Relaxed structures: I41/amd Sn(101) on Pm-3m PrB6(111)

6 cells of Sn(101) on 4 of PrB6(111), with [010] along [10-1]; the film is strained by +1.6% and +0.2% in the plane and −0.7% along its normal. The learned potential PET-MAD placed the film on the substrate, for up to three pairs of terminations. DFT then relaxed up to 6 Å on each side of the interface, with the rest of the substrate held and the rest of the film rigid, and the same atoms of each slab alone.

The interface (B120Pr20Sn60), relaxed in r2SCAN+rVV10:
200
Lattice="5.8479 0 0 0 20.2577 0 0 0 38.4" pbc="T T F"
B 0.807 0.465 7.215
B 5.043 0.464 7.221
B 2.927 4.136 7.217
B 2.119 5.528 7.221
B 3.731 5.529 7.215
B 0.003 9.2 7.217
B 0.807 10.594 7.215
B 5.043 10.592 7.221
B 2.927 14.265 7.217
B 2.119 15.657 7.221
B 3.731 15.658 7.215
B 0.003 19.329 7.217
Pr 5.841 3.375 7.628
Pr 2.917 8.44 7.628
Pr 5.841 13.504 7.628
Pr 2.917 18.569 7.628
B 2.924 2.679 7.949
B 0.001 7.743 7.949
B 2.924 12.808 7.949
B 0.001 17.872 7.949
B 2.065 1.194 7.954
B 3.784 1.193 7.955
B 0.861 6.257 7.955
B 4.989 6.258 7.954
B 2.065 11.323 7.954
B 3.784 11.322 7.955
B 0.861 16.386 7.955
B 4.989 16.387 7.954
B 2.924 0.69 9.436
B 2.056 2.191 9.433
B 3.789 2.19 9.434
B 0 5.754 9.436
B 0.865 7.254 9.434
B 4.98 7.255 9.433
B 2.924 10.819 9.436
B 2.056 12.32 9.433
B 3.789 12.319 9.434
B 0 15.883 9.436
B 0.865 17.383 9.434
B 4.98 17.384 9.433
Pr 2.926 5.059 9.991
Pr 0.002 10.124 9.991
Pr 2.926 15.188 9.991
Pr 0.002 20.253 9.991
B 0.877 2.871 10.409
B 4.968 2.871 10.411
B 5.845 4.393 10.412
B 2.044 7.936 10.411
B 3.801 7.936 10.409
B 2.921 9.458 10.412
B 0.877 13 10.409
B 4.968 13 10.411
B 5.845 14.522 10.412
B 2.044 18.065 10.411
B 3.801 18.065 10.409
B 2.921 19.587 10.412
B 0.001 2.368 11.852
B 0.873 3.881 11.852
B 4.973 3.882 11.852
B 2.925 7.433 11.852
B 2.049 8.946 11.852
B 3.797 8.946 11.852
B 0.001 12.497 11.852
B 0.873 14.01 11.852
B 4.973 14.011 11.852
B 2.925 17.562 11.852
B 2.049 19.075 11.852
B 3.797 19.074 11.852
Pr 2.924 1.688 12.366
Pr 0 6.753 12.366
Pr 2.924 11.817 12.366
Pr 0 16.881 12.366
B 0.001 1.014 12.823
B 2.044 4.562 12.817
B 3.799 4.558 12.815
B 2.921 6.08 12.818
B 0.875 9.622 12.823
B 4.967 9.623 12.823
B 5.845 11.143 12.823
B 2.048 14.687 12.814
B 3.803 14.691 12.818
B 2.925 16.209 12.818
B 0.879 19.751 12.824
B 4.971 19.751 12.822
B 2.921 4.052 14.246
B 3.805 5.567 14.245
B 2.924 14.181 14.246
B 2.041 15.697 14.245
B 0.879 0.504 14.257
B 4.97 0.505 14.255
B 2.048 5.571 14.257
B 5.847 9.109 14.257
B 0.875 10.634 14.255
B 4.966 10.634 14.257
B 3.797 15.699 14.258
B 5.847 19.238 14.257
Pr 2.915 8.437 14.746
Pr 2.931 18.566 14.747
Pr 0.002 3.363 14.8
Pr 5.844 13.492 14.801
B 2.047 1.191 15.224
B 3.804 1.191 15.217
B 2.926 2.706 15.209
B 0.882 6.241 15.235
B 4.976 6.23 15.217
B 5.846 7.752 15.219
B 2.042 11.32 15.218
B 3.799 11.32 15.224
B 2.92 12.835 15.209
B 0.87 16.358 15.217
B 4.964 16.369 15.236
B 5.847 17.881 15.22
B 2.937 0.698 16.671
B 2.057 2.209 16.674
B 3.807 2.219 16.657
B 5.833 5.729 16.687
B 0.854 7.246 16.691
B 4.956 7.252 16.653
B 2.909 10.827 16.67
B 2.039 12.348 16.657
B 3.788 12.338 16.674
B 0.013 15.857 16.688
B 0.889 17.38 16.653
B 4.991 17.375 16.691
Pr 0.026 0.025 17.124
Pr 2.959 5.082 17.055
Pr 5.819 10.153 17.125
Pr 2.887 15.211 17.055
B 0.826 2.881 17.546
B 3.733 7.955 17.51
B 2.885 9.394 17.456
B 5.019 13.009 17.549
B 2.112 18.084 17.511
B 2.961 19.523 17.457
B 4.998 2.869 17.618
B 5.841 4.335 17.59
B 2.057 7.966 17.56
B 0.848 12.997 17.619
B 0.005 14.464 17.593
B 3.788 18.095 17.562
Sn 4.373 1.712 19.758
Sn 4.364 8.298 19.82
Sn 1.469 11.842 19.76
Sn 1.476 18.426 19.823
Sn 1.209 4.619 19.875
Sn 4.63 14.734 19.878
Sn 1.467 8.793 20.022
Sn 4.373 18.922 20.016
Sn 1.47 1.69 20.117
Sn 4.37 11.803 20.102
Sn 4.196 5.35 20.365
Sn 1.644 15.475 20.359
Sn 4.346 3.167 22.445
Sn 1.411 6.661 22.368
Sn 1.493 13.298 22.446
Sn 4.427 16.791 22.367
Sn 4.4 9.998 22.484
Sn 1.434 20.125 22.485
Sn 4.354 0.135 22.961
Sn 1.431 3.618 23.032
Sn 4.349 6.978 23.039
Sn 1.479 10.266 22.962
Sn 4.408 13.75 23.035
Sn 1.489 17.104 23.037
Sn 1.458 1.401 25.137
Sn 4.382 4.777 25.137
Sn 1.458 8.154 25.137
Sn 4.382 11.53 25.137
Sn 1.458 14.906 25.137
Sn 4.382 18.282 25.137
Sn 4.38 1.808 25.833
Sn 1.456 5.185 25.833
Sn 4.38 8.561 25.833
Sn 1.456 11.937 25.833
Sn 4.38 15.314 25.833
Sn 1.456 18.69 25.833
Sn 1.457 2.98 28.009
Sn 4.381 6.356 28.009
Sn 1.457 9.732 28.009
Sn 4.381 13.109 28.009
Sn 1.457 16.485 28.009
Sn 4.381 19.861 28.009
Sn 4.38 3.357 28.56
Sn 1.456 6.733 28.56
Sn 4.38 10.109 28.56
Sn 1.456 13.485 28.56
Sn 4.38 16.862 28.56
Sn 1.456 20.238 28.56
Sn 4.389 1.145 30.68
Sn 1.465 4.521 30.68
Sn 4.389 7.897 30.68
Sn 1.465 11.274 30.68
Sn 4.389 14.65 30.68
Sn 1.465 18.026 30.68
Sn 1.462 1.606 31.15
Sn 4.386 4.982 31.15
Sn 1.462 8.359 31.15
Sn 4.386 11.735 31.15
Sn 1.462 15.111 31.15
Sn 4.386 18.488 31.15

The strained slab of I41/amd Sn(101) alone (Sn60), relaxed in r2SCAN+rVV10:
60
Lattice="5.8479 0 0 0 20.2577 0 0 0 25.6" pbc="T T F"
Sn 4.381 1.517 7.227
Sn 1.456 4.893 7.227
Sn 4.378 8.269 7.227
Sn 1.457 11.645 7.227
Sn 4.385 15.022 7.226
Sn 1.461 18.398 7.226
Sn 1.458 1.988 7.572
Sn 4.38 5.364 7.573
Sn 1.455 8.74 7.573
Sn 4.381 12.117 7.573
Sn 1.461 15.493 7.573
Sn 4.385 18.87 7.573
Sn 4.381 3.284 9.729
Sn 1.456 6.661 9.729
Sn 4.381 10.037 9.729
Sn 1.459 13.413 9.729
Sn 4.385 16.789 9.729
Sn 1.46 20.166 9.729
Sn 4.383 0.233 10.252
Sn 1.457 3.61 10.252
Sn 4.379 6.986 10.252
Sn 1.457 10.362 10.252
Sn 4.384 13.738 10.252
Sn 1.462 17.115 10.253
Sn 1.462 1.432 12.444
Sn 4.385 4.808 12.444
Sn 1.462 8.185 12.444
Sn 4.385 11.561 12.444
Sn 1.462 14.937 12.444
Sn 4.385 18.313 12.444
Sn 4.384 1.839 13.141
Sn 1.46 5.216 13.141
Sn 4.384 8.592 13.141
Sn 1.46 11.968 13.141
Sn 4.384 15.345 13.141
Sn 1.46 18.721 13.141
Sn 1.461 3.011 15.317
Sn 4.385 6.387 15.317
Sn 1.461 9.763 15.317
Sn 4.385 13.14 15.317
Sn 1.461 16.516 15.317
Sn 4.385 19.892 15.317
Sn 1.46 0.011 15.868
Sn 4.383 3.388 15.868
Sn 1.46 6.764 15.868
Sn 4.383 10.14 15.868
Sn 1.46 13.516 15.868
Sn 4.383 16.893 15.868
Sn 4.392 1.176 17.988
Sn 1.468 4.552 17.988
Sn 4.392 7.928 17.988
Sn 1.468 11.305 17.988
Sn 4.392 14.681 17.988
Sn 1.468 18.057 17.988
Sn 1.466 1.637 18.457
Sn 4.39 5.013 18.457
Sn 1.466 8.39 18.457
Sn 4.39 11.766 18.457
Sn 1.466 15.142 18.457
Sn 4.39 18.519 18.457
